Relaxed surfaces of NaMgLi5Te4 (P21/m)

Miller indices refer to the conventional cell with roughly a = 7.9 Å, b = 4.6 Å, c = 15.0 Å, beta = 100.2°. A slab's termination, or an adsorbate's site, needn't be the most stable one. Unless it was free, the lattice is the bulk crystal's, which may come from another functional.

A (001) slab (10 Li, 2 Mg, 2 Na and 8 Te atoms), relaxed in r2SCAN+rVV10:
22
Lattice="4.5963 0 0 0 7.9946 0 0 0 28.0229" pbc="T T F"
Li 3.447 5.977 7.617
Li 1.149 1.999 7.742
Te 1.149 4.66 8.249
Te 3.447 0.645 8.39
Li 3.447 3.417 9.338
Li 1.149 7.227 9.348
Li 1.149 4.615 11.204
Mg 3.447 0.703 11.294
Te 3.447 3.341 12.058
Te 1.149 7.309 12.101
Na 1.149 2.14 13.962
Na 3.447 5.855 14.061
Te 3.447 0.686 15.922
Te 1.149 4.653 15.965
Mg 1.149 7.291 16.729
Li 3.447 3.379 16.819
Li 3.447 0.768 18.675
Li 1.149 4.578 18.685
Te 1.149 7.349 19.633
Te 3.447 3.335 19.774
Li 3.447 5.996 20.281
Li 1.149 2.017 20.406

A (101) slab (20 Li, 4 Mg, 4 Na and 16 Te atoms), relaxed in r2SCAN+rVV10:
44
Lattice="4.5963 0 0 0 18.4396 0 0 0 28.0259" pbc="T T F"
Li 1.149 3.348 7.57
Te 3.447 4.863 8.013
Li 1.149 6.147 8.692
Li 3.447 13.647 8.935
Te 1.149 1.127 9.116
Te 1.149 15.005 9.17
Na 3.447 17.291 9.237
Mg 3.447 2.603 9.781
Li 1.149 9.788 9.891
Te 3.447 11.188 10.214
Li 3.447 5.734 10.748
Li 1.149 12.726 10.745
Te 1.149 7.36 11.15
Li 3.447 8.843 11.756
Mg 1.149 15.81 11.803
Na 1.149 1.287 12.447
Te 3.447 3.535 12.375
Te 3.447 17.228 12.508
Li 1.149 4.925 12.87
Li 3.447 11.936 12.89
Te 1.149 13.46 13.523
Li 1.149 8.033 13.873
Li 3.447 15.013 14.153
Te 3.447 9.586 14.503
Li 1.149 11.11 15.136
Li 3.447 18.121 15.156
Te 1.149 5.818 15.518
Na 3.447 3.319 15.579
Te 1.149 1.071 15.651
Mg 3.447 7.235 16.223
Li 1.149 14.203 16.27
Te 3.447 15.686 16.876
Li 3.447 10.32 17.281
Li 1.149 17.312 17.278
Te 1.149 11.858 17.812
Li 3.447 13.258 18.135
Mg 1.149 2.003 18.245
Na 1.149 5.755 18.789
Te 3.447 3.479 18.91
Te 3.447 8.041 18.856
Li 1.149 9.399 19.091
Li 3.447 16.899 19.334
Te 1.149 18.183 20.013
Li 3.447 1.258 20.456

A (102) slab (30 Li, 6 Mg, 6 Na and 24 Te atoms), relaxed in r2SCAN+rVV10:
66
Lattice="4.5963 0 0 0 23.9543 0 0 0 32.4951" pbc="T T F"
Na 3.447 22.162 7.86
Te 1.149 20.203 8.1
Li 3.447 18.776 8.259
Li 1.149 8.569 9.786
Te 3.447 10.145 9.785
Li 1.149 11.554 10.11
Li 1.149 15.376 10.249
Te 3.447 16.828 10.159
Li 1.149 18.439 10.309
Mg 1.149 21.732 10.512
Te 3.447 23.274 10.663
Te 1.149 6.834 11.85
Mg 3.447 8.427 12.101
Te 1.149 13.413 12.122
Li 3.447 11.721 12.189
Li 3.447 14.991 12.329
Na 3.447 4.621 12.584
Li 3.447 18.264 12.567
Te 1.149 19.897 12.722
Li 3.447 0.99 12.937
Li 3.447 21.587 12.869
Te 1.149 2.466 13.143
Te 3.447 10.04 14.338
Li 1.149 11.5 14.482
Li 1.149 14.799 14.577
Te 3.447 16.475 14.748
Na 1.149 7.884 15.019
Li 1.149 18.089 14.953
Li 1.149 0.681 15.2
Li 1.149 21.415 15.163
Te 3.447 23.011 15.225
Mg 1.149 3.959 15.427
Te 3.447 5.524 15.749
Te 1.149 13.117 16.747
Mg 3.447 14.683 17.068
Li 3.447 17.96 17.295
Te 1.149 19.585 17.27
Li 3.447 21.181 17.332
Li 3.447 0.553 17.543
Na 3.447 10.758 17.476
Te 1.149 2.167 17.747
Li 3.447 3.843 17.918
Li 3.447 7.142 18.013
Te 1.149 8.602 18.157
Te 3.447 16.175 19.352
Li 1.149 17.652 19.558
Li 1.149 21.009 19.626
Te 3.447 22.699 19.773
Li 1.149 0.377 19.928
Na 1.149 14.021 19.911
Li 1.149 3.651 20.166
Li 1.149 6.921 20.306
Te 3.447 5.229 20.373
Mg 1.149 10.215 20.394
Te 3.447 11.808 20.645
Te 1.149 19.322 21.832
Mg 3.447 20.864 21.983
Li 3.447 0.203 22.186
Li 3.447 3.266 22.246
Te 1.149 1.813 22.336
Li 3.447 7.088 22.385
Te 1.149 8.497 22.71
Li 3.447 10.073 22.709
Li 1.149 23.82 24.236
Te 3.447 22.393 24.395
Na 1.149 20.434 24.635

A (100) slab (20 Li, 4 Mg, 4 Na and 16 Te atoms), relaxed in r2SCAN+rVV10 with the first 20 atoms held:
44
Lattice="4.5963 0 0 0 15.299 0 0 0 30.0455" pbc="T T F"
Li 1.149 4.518 11.65
Te 1.149 1.787 12.168
Li 3.447 8.49 12.358
Te 3.447 5.68 12.871
Mg 1.149 12.492 12.993
Mg 3.447 2.807 13.417
Te 1.149 9.619 13.538
Li 1.149 6.809 14.052
Te 3.447 13.512 14.241
Li 3.447 10.781 14.76
Na 1.149 0.418 15.286
Li 3.447 5.199 15.724
Te 3.447 2.49 16.145
Li 1.149 9.147 16.353
Te 1.149 6.4 16.795
Li 3.447 13.13 17.036
Li 1.149 3.544 17.249
Te 3.447 10.273 17.491
Li 3.447 7.526 17.932
Te 1.149 14.183 18.14
Na 1.149 14.669 7.796
Li 3.447 3.781 7.987
Te 3.447 1.144 8.228
Li 1.149 7.694 8.677
Te 1.149 5.026 8.905
Li 1.149 2.185 9.363
Te 3.447 8.874 9.594
Li 3.447 11.575 9.585
Li 3.447 6.096 10.059
Te 1.149 12.751 10.241
Li 1.149 9.99 10.716
Na 3.447 15.035 11.049
Li 1.149 11.502 18.613
Na 3.447 0.801 19.05
Li 1.149 5.953 19.477
Te 1.149 3.165 20.089
Li 3.447 10 20.222
Te 3.447 7.051 20.803
Mg 3.447 4.295 20.892
Mg 1.149 14.013 20.915
Te 1.149 10.995 21.44
Li 1.149 8.305 21.697
Te 3.447 14.925 22.092
Li 3.447 12.277 22.423

A (100) slab (20 Li, 4 Mg, 4 Na and 16 Te atoms), relaxed in r2SCAN+rVV10 with the first 30 atoms held:
44
Lattice="4.5963 0 0 0 15.299 0 0 0 33.6815" pbc="T T F"
Te 3.447 2.49 11.905
Li 1.149 9.147 12.114
Te 1.149 6.4 12.555
Li 3.447 13.13 12.796
Li 1.149 3.544 13.01
Te 3.447 10.273 13.251
Li 3.447 7.526 13.692
Te 1.149 14.183 13.901
Li 1.149 11.474 14.321
Na 3.447 0.956 14.76
Li 1.149 5.892 15.286
Te 1.149 3.161 15.804
Li 3.447 9.865 15.994
Te 3.447 7.054 16.507
Mg 1.149 13.866 16.628
Mg 3.447 4.181 17.053
Te 1.149 10.993 17.174
Li 1.149 8.183 17.687
Te 3.447 14.886 17.877
Li 3.447 12.155 18.396
Na 1.149 1.792 18.921
Li 3.447 6.573 19.36
Te 3.447 3.864 19.781
Li 1.149 10.521 19.989
Te 1.149 7.774 20.431
Li 3.447 14.504 20.672
Li 1.149 4.918 20.885
Te 3.447 11.647 21.127
Li 3.447 8.9 21.568
Te 1.149 0.258 21.776
Li 1.149 4.215 7.543
Te 1.149 1.549 8.04
Te 3.447 5.506 8.577
Mg 3.447 2.661 9.083
Li 1.149 6.271 9.753
Na 1.149 0.732 11.019
Li 3.447 5.155 11.38
Li 1.149 12.893 22.301
Na 3.447 2.017 22.662
Li 3.447 11.776 23.929
Mg 1.149 0.087 24.599
Te 1.149 12.541 25.104
Te 3.447 1.199 25.642
Li 3.447 13.833 26.138

A (001) slab (20 Li, 4 Mg, 4 Na and 16 Te atoms), relaxed in r2SCAN+rVV10 with the first 24 atoms held:
44
Lattice="4.5963 0 0 0 7.9946 0 0 0 43.0942" pbc="T T F"
Na 1.149 2.122 13.957
Na 3.447 5.873 14.066
Te 3.447 0.714 15.95
Te 1.149 4.67 15.959
Mg 1.149 7.303 16.74
Li 3.447 3.401 16.807
Li 3.447 0.755 18.73
Li 1.149 4.619 18.7
Te 3.447 3.358 19.699
Te 1.149 7.347 19.664
Li 1.149 2.044 20.613
Li 3.447 5.99 20.573
Li 3.447 3.321 22.481
Li 1.149 7.369 22.521
Te 1.149 2.007 23.395
Te 3.447 6.013 23.43
Li 3.447 0.746 24.394
Li 1.149 4.609 24.365
Li 1.149 1.963 26.287
Mg 3.447 6.056 26.354
Te 3.447 0.695 27.135
Te 1.149 4.651 27.144
Na 1.149 7.486 29.028
Na 3.447 3.243 29.137
Li 3.447 5.977 7.617
Li 1.149 1.999 7.742
Te 1.149 4.66 8.249
Te 3.447 0.645 8.39
Li 3.447 3.417 9.338
Li 1.149 7.227 9.348
Li 1.149 4.615 11.204
Mg 3.447 0.703 11.294
Te 3.447 3.341 12.058
Te 1.149 7.309 12.101
Te 1.149 2.024 31.036
Te 3.447 6.051 30.994
Mg 1.149 4.661 31.8
Li 3.447 0.749 31.89
Li 3.447 6.132 33.746
Li 1.149 1.948 33.757
Te 1.149 4.72 34.704
Te 3.447 0.705 34.845
Li 3.447 3.366 35.353
Li 1.149 7.382 35.477
